Relaxed structures: AgZnInSe3

In AgZnInSe3, one In atom in 6 was replaced by Hg or Tl. All runs used one cell of 36 atoms, in which the atoms and the lattice relaxed.

AgZnInSe3 (Cm), relaxed in r2SCAN+rVV10:
{"group": "Cm", "cell": {"a": 13.859, "b": 4.131, "c": 5.986, "beta": 115.57}, "sites": [["Ag", "2a", 0.001, 0, 0.0066], ["In", "2a", 0.1705, 0.5, 0.6826], ["Se", "2a", 0.1802, 0, 0.4224], ["Se", "2a", 0.3353, 0.5, 0.1109], ["Se", "2a", 0.4969, 0, 0.7323], ["Zn", "2a", 0.3415, 0, 0.3409]]}

AgZnInSe3 (Cm), relaxed in r2SCAN0:
{"group": "Cm", "cell": {"a": 13.9, "b": 4.141, "c": 6.009, "beta": 115.6}, "sites": [["Ag", "2a", 0.0012, 0, 0.9961], ["In", "2a", 0.1705, 0.5, 0.6584], ["Se", "2a", 0.1809, 0, 0.9336], ["Se", "2a", 0.3336, 0.5, 0.5588], ["Se", "2a", 0.498, 0, 0.2663], ["Zn", "2a", 0.3412, 0, 0.3419]]}

Hg substituting for In in AgZnInSe3 (Cm), 1 in 6, relaxed in r2SCAN:
36
Lattice="6.9811 -6.171 -0.0363 -6.9811 -6.171 0.0363 5.188 0 -10.944" pbc="T T T"
Ag 5.167 -8.241 -10.939
Ag 5.167 -4.101 -10.939
Se 2.539 -8.228 -10.598
Se 9.482 -6.171 -10.61
Se 2.539 -4.114 -10.598
In 8.872 -8.273 -9.147
In 8.872 -4.07 -9.147
Hg 1.879 -6.171 -8.963
Se 6.332 -8.233 -8.546
Se -0.721 -6.171 -8.521
Se 6.332 -4.109 -8.546
Zn 5.658 -10.31 -7.368
Zn 5.658 -2.032 -7.368
Zn 5.708 -6.171 -7.324
Se 3.27 -10.257 -6.92
Se 3.27 -2.085 -6.92
Se 3.361 -6.171 -6.83
Ag 2.574 -8.216 -5.449
Ag -4.343 -6.171 -5.443
Ag 2.574 -4.126 -5.449
Se -0.098 -8.226 -5.124
Se 6.948 -6.171 -5.14
Se -0.098 -4.116 -5.124
In 6.304 -8.227 -3.634
In -0.685 -6.171 -3.591
In 6.304 -4.115 -3.634
Se 3.758 -8.224 -3.079
Se 3.758 -4.118 -3.079
Se -3.227 -6.171 -3.038
Zn 3.124 -6.171 -1.861
Zn 3.149 -10.276 -1.83
Zn 3.149 -2.067 -1.83
Se 0.742 -10.288 -1.451
Se 0.742 -2.054 -1.451
Se 0.731 -6.171 -1.44
Ag 6.958 -6.171 -0.043

Hg substituting for In in AgZnInSe3 (Cm), 1 in 6, relaxed in PBEsol:
36
Lattice="6.9217 -6.1362 -0.0332 -6.9217 -6.1362 0.0332 5.1397 0 -10.8202" pbc="T T T"
Se 2.544 -8.173 -10.484
Se 9.425 -6.136 -10.497
Se 2.544 -4.1 -10.484
In 8.796 -8.227 -9.033
In 8.796 -4.045 -9.033
Hg 1.856 -6.136 -8.886
Se 6.252 -8.187 -8.467
Se 6.252 -4.085 -8.467
Se -0.725 -6.136 -8.448
Zn 5.609 -10.253 -7.281
Zn 5.609 -2.019 -7.281
Zn 5.645 -6.136 -7.243
Se 3.238 -10.201 -6.804
Se 3.238 -2.072 -6.804
Se 3.308 -6.136 -6.744
Ag 2.552 -8.165 -5.388
Ag -4.326 -6.136 -5.387
Ag 2.552 -4.107 -5.388
Se -0.063 -8.179 -5.082
Se 6.907 -6.136 -5.097
Se -0.063 -4.093 -5.082
In 6.25 -8.181 -3.588
In -0.678 -6.136 -3.55
In 6.25 -4.091 -3.588
Se 3.702 -8.178 -3.057
Se 3.702 -4.094 -3.057
Se -3.223 -6.136 -3.026
Zn 3.122 -10.22 -1.81
Zn 3.093 -6.136 -1.836
Zn 3.122 -2.052 -1.81
Se 0.731 -10.236 -1.4
Se 0.716 -6.136 -1.387
Se 0.731 -2.036 -1.4
Ag -0.016 -8.199 -0.004
Ag 6.885 -6.136 -0.042
Ag -0.016 -4.073 -0.004

Hg substituting for In in AgZnInSe3 (Cm), 1 in 6, relaxed in r2SCAN+rVV10:
36
Lattice="6.9462 -6.129 -0.039 -6.9462 -6.129 0.039 5.1666 0 -10.8945" pbc="T T T"
Ag 5.144 -8.184 -10.886
Ag 5.144 -4.074 -10.886
Se 2.536 -8.161 -10.55
Se 9.443 -6.129 -10.568
Se 2.536 -4.097 -10.55
In 8.834 -8.22 -9.107
In 8.834 -4.038 -9.107
Hg 1.871 -6.129 -8.908
Se 6.302 -8.177 -8.513
Se -0.719 -6.129 -8.49
Se 6.302 -4.081 -8.513
Zn 5.63 -10.239 -7.34
Zn 5.684 -6.129 -7.295
Zn 5.63 -2.019 -7.34
Se 3.255 -10.183 -6.883
Se 3.255 -2.075 -6.883
Se 3.351 -6.129 -6.789
Ag 2.553 -8.16 -5.413
Ag -4.32 -6.129 -5.415
Ag 2.553 -4.098 -5.413
Se -0.093 -8.169 -5.11
Se 6.924 -6.129 -5.126
Se -0.093 -4.089 -5.11
In 6.276 -8.17 -3.621
In -0.679 -6.129 -3.574
In 6.276 -4.088 -3.621
Se 3.739 -8.169 -3.067
Se 3.739 -4.089 -3.067
Se -3.213 -6.129 -3.028
Zn 3.112 -6.129 -1.854
Zn 3.136 -10.208 -1.823
Zn 3.136 -2.05 -1.823
Se 0.741 -10.216 -1.44
Se 0.73 -6.129 -1.429
Se 0.741 -2.042 -1.44
Ag 6.915 -6.129 -0.05

Hg substituting for In in AgZnInSe3 (Cm), 1 in 6, relaxed in HSE06:
36
Lattice="7.0033 -6.2003 -0.036 -7.0033 -6.2003 0.036 5.2039 0 -10.9747" pbc="T T T"
Ag 5.178 -8.283 -10.971
Ag 12.179 -6.2 -11.005
Ag 5.178 -4.118 -10.971
Se 2.539 -8.281 -10.615
Se 9.502 -6.2 -10.621
Se 2.539 -4.12 -10.615
In 8.897 -8.305 -9.167
In 8.897 -4.095 -9.167
Hg 1.888 -6.2 -9.033
Se 6.362 -8.272 -8.571
Se 6.362 -4.129 -8.571
Se -0.702 -6.2 -8.543
Zn 5.687 -10.362 -7.383
Zn 5.687 -2.039 -7.383
Zn 5.723 -6.2 -7.342
Se 3.277 -10.307 -6.947
Se 3.353 -6.2 -6.882
Se 3.277 -2.093 -6.947
Ag 2.587 -8.249 -5.477
Ag -4.371 -6.2 -5.462
Ag 2.587 -4.152 -5.477
Se -0.099 -8.265 -5.113
Se 6.955 -6.2 -5.134
Se -0.099 -4.135 -5.113
In 6.328 -8.266 -3.635
In -0.683 -6.2 -3.593
In 6.328 -4.135 -3.635
Se 3.783 -8.261 -3.098
Se -3.223 -6.2 -3.054
Se 3.783 -4.14 -3.098
Zn 3.131 -6.2 -1.869
Zn 3.155 -10.322 -1.84
Zn 3.155 -2.079 -1.84
Se 0.736 -10.341 -1.461
Se 0.736 -2.06 -1.461
Se 0.726 -6.2 -1.45

Tl substituting for In in AgZnInSe3 (Cm), 1 in 6, relaxed in r2SCAN:
36
Lattice="6.9771 -6.2461 -0.0228 -6.9771 -6.2461 0.0228 5.1642 0 -10.8817" pbc="T T T"
Ag 5.156 -8.336 -10.874
Ag 12.104 -6.246 -10.9
Ag 5.156 -4.157 -10.874
Se 2.511 -8.364 -10.558
Se 9.452 -6.246 -10.559
Se 2.511 -4.128 -10.558
In 8.87 -8.329 -9.055
In 8.87 -4.163 -9.055
Tl 1.9 -6.246 -8.963
Se 6.323 -8.329 -8.494
Se -0.729 -6.246 -8.464
Se 6.323 -4.163 -8.494
Zn 5.652 -10.402 -7.303
Zn 5.707 -6.246 -7.3
Zn 5.652 -2.09 -7.303
Se 3.277 -10.403 -6.878
Se 3.277 -2.089 -6.878
Se 3.348 -6.246 -6.779
Ag 2.551 -8.341 -5.401
Ag -4.396 -6.246 -5.401
Ag 2.551 -4.151 -5.401
Se -0.105 -8.328 -5.094
Se 6.9 -6.246 -5.105
Se -0.105 -4.164 -5.094
In 6.302 -8.328 -3.599
In -0.682 -6.246 -3.577
In 6.302 -4.164 -3.599
Se 3.754 -8.326 -3.05
Se -3.227 -6.246 -3.028
Se 3.754 -4.166 -3.05
Zn 3.104 -10.408 -1.867
Zn 3.094 -6.246 -1.872
Zn 3.104 -2.084 -1.867
Se 0.728 -10.416 -1.438
Se 0.72 -6.246 -1.437
Se 0.728 -2.076 -1.438

Tl substituting for In in AgZnInSe3 (Cm), 1 in 6, relaxed in PBEsol:
36
Lattice="6.9208 -6.2148 -0.0164 -6.9208 -6.2148 0.0164 5.113 0 -10.7569" pbc="T T T"
Se 2.514 -8.323 -10.45
Se 2.514 -4.107 -10.45
Se 9.4 -6.215 -10.444
In 8.788 -8.287 -8.944
Tl 1.872 -6.215 -8.87
In 8.788 -4.142 -8.944
Se 6.238 -8.287 -8.412
Se -0.755 -6.215 -8.387
Se 6.238 -4.142 -8.412
Zn 5.603 -10.351 -7.211
Zn 5.653 -6.215 -7.21
Zn 5.603 -2.079 -7.211
Se 3.238 -10.352 -6.76
Se 3.238 -2.078 -6.76
Se 3.306 -6.215 -6.673
Ag 2.531 -8.295 -5.357
Ag 9.472 -6.215 -5.393
Ag 2.531 -4.135 -5.357
Se 6.872 -6.215 -5.052
Se -0.074 -8.287 -5.047
Se -0.074 -4.143 -5.047
In 6.244 -8.286 -3.551
In 6.244 -4.143 -3.551
In -0.682 -6.215 -3.536
Se 3.693 -8.285 -3.031
Se -3.231 -6.215 -3.017
Se 3.693 -4.145 -3.031
Zn 3.079 -10.356 -1.84
Zn 3.068 -6.215 -1.843
Zn 3.079 -2.073 -1.84
Se 0.713 -10.366 -1.383
Se 0.704 -6.215 -1.382
Se 0.713 -2.064 -1.383
Ag -0.005 -8.295 -0.006
Ag 6.886 -6.215 -0.021
Ag -0.005 -4.134 -0.006

Tl substituting for In in AgZnInSe3 (Cm), 1 in 6, relaxed in r2SCAN+rVV10:
36
Lattice="6.942 -6.2073 -0.0224 -6.942 -6.2073 0.0224 5.1378 0 -10.8217" pbc="T T T"
Ag 5.125 -8.282 -10.809
Ag 12.037 -6.207 -10.838
Ag 5.125 -4.132 -10.809
Se 2.502 -8.308 -10.504
Se 9.409 -6.207 -10.507
Se 2.502 -4.107 -10.504
In 8.827 -8.278 -9.006
In 8.827 -4.136 -9.006
Tl 1.893 -6.207 -8.907
Se 6.289 -8.277 -8.45
Se 6.289 -4.137 -8.45
Se -0.727 -6.207 -8.423
Zn 5.624 -10.338 -7.266
Zn 5.678 -6.207 -7.263
Zn 5.624 -2.077 -7.266
Se 3.26 -10.337 -6.833
Se 3.26 -2.077 -6.833
Se 3.333 -6.207 -6.731
Ag 2.531 -8.291 -5.365
Ag -4.378 -6.207 -5.369
Ag 2.531 -4.123 -5.365
Se -0.102 -8.276 -5.073
Se 6.871 -6.207 -5.083
Se -0.102 -4.138 -5.073
In 6.273 -8.276 -3.579
In -0.676 -6.207 -3.558
In 6.273 -4.138 -3.579
Se 3.733 -8.276 -3.035
Se -3.213 -6.207 -3.015
Se 3.733 -4.139 -3.035
Zn 3.088 -10.345 -1.859
Zn 3.079 -6.207 -1.865
Zn 3.088 -2.069 -1.859
Se 0.724 -10.35 -1.422
Se 0.717 -6.207 -1.423
Se 0.724 -2.065 -1.422

Tl substituting for In in AgZnInSe3 (Cm), 1 in 6, relaxed in r2SCAN0:
36
Lattice="6.9606 -6.2208 -0.0249 -6.9606 -6.2208 0.0249 5.1553 0 -10.8641" pbc="T T T"
Ag 5.138 -8.298 -10.852
Ag 5.138 -4.144 -10.852
Se 2.484 -8.323 -10.516
Se 9.419 -6.221 -10.526
Se 2.484 -4.119 -10.516
In 8.856 -8.294 -9.038
In 8.856 -4.148 -9.038
Tl 1.903 -6.221 -8.949
Se 6.332 -8.295 -8.479
Se -0.689 -6.221 -8.452
Se 6.332 -4.147 -8.479
Zn 5.65 -10.361 -7.295
Zn 5.696 -6.221 -7.294
Zn 5.65 -2.08 -7.295
Se 3.276 -10.364 -6.884
Se 3.276 -2.078 -6.884
Se 3.334 -6.221 -6.798
Ag 2.541 -8.312 -5.395
Ag 9.525 -6.221 -5.439
Ag 2.541 -4.129 -5.395
Se -0.12 -8.294 -5.067
Se 6.863 -6.221 -5.082
Se -0.12 -4.147 -5.067
In 6.288 -8.295 -3.594
In -0.678 -6.221 -3.569
In 6.288 -4.147 -3.594
Se 3.764 -8.294 -3.043
Se -3.2 -6.221 -3.02
Se 3.764 -4.148 -3.043
Zn 3.097 -10.367 -1.866
Zn 3.091 -6.221 -1.871
Zn 3.097 -2.074 -1.866
Se 0.722 -10.37 -1.453
Se 0.717 -6.221 -1.453
Se 0.722 -2.072 -1.453
Ag 6.921 -6.221 -0.024

Tl substituting for In in AgZnInSe3 (Cm), 1 in 6, relaxed in HSE06:
36
Lattice="6.999 -6.2718 -0.0229 -6.999 -6.2718 0.0229 5.1804 0 -10.9147" pbc="T T T"
Se 2.506 -8.394 -10.564
Se 9.477 -6.272 -10.57
Se 2.506 -4.15 -10.564
In 8.9 -8.361 -9.076
In 8.9 -4.182 -9.076
Tl 1.907 -6.272 -8.995
Se 6.357 -8.363 -8.524
Se -0.704 -6.272 -8.497
Se 6.357 -4.181 -8.524
Zn 5.679 -10.446 -7.324
Zn 5.725 -6.272 -7.324
Zn 5.679 -2.098 -7.324
Se 3.286 -10.449 -6.906
Se 3.286 -2.095 -6.906
Se 3.344 -6.272 -6.825
Ag 9.579 -6.272 -5.472
Ag 2.561 -8.377 -5.432
Ag 2.561 -4.167 -5.432
Se -0.11 -8.362 -5.087
Se 6.908 -6.272 -5.1
Se -0.11 -4.181 -5.087
In 6.319 -8.363 -3.607
In -0.685 -6.272 -3.584
In 6.319 -4.181 -3.607
Se 3.776 -8.361 -3.064
Se 3.776 -4.182 -3.064
Se -3.226 -6.272 -3.042
Zn 3.114 -10.451 -1.872
Zn 3.107 -6.272 -1.876
Zn 3.114 -2.092 -1.872
Se 0.721 -10.457 -1.45
Se 0.721 -2.087 -1.45
Se 0.715 -6.272 -1.449
Ag -0.013 -8.368 0
Ag 6.963 -6.272 -0.029
Ag -0.013 -4.176 0
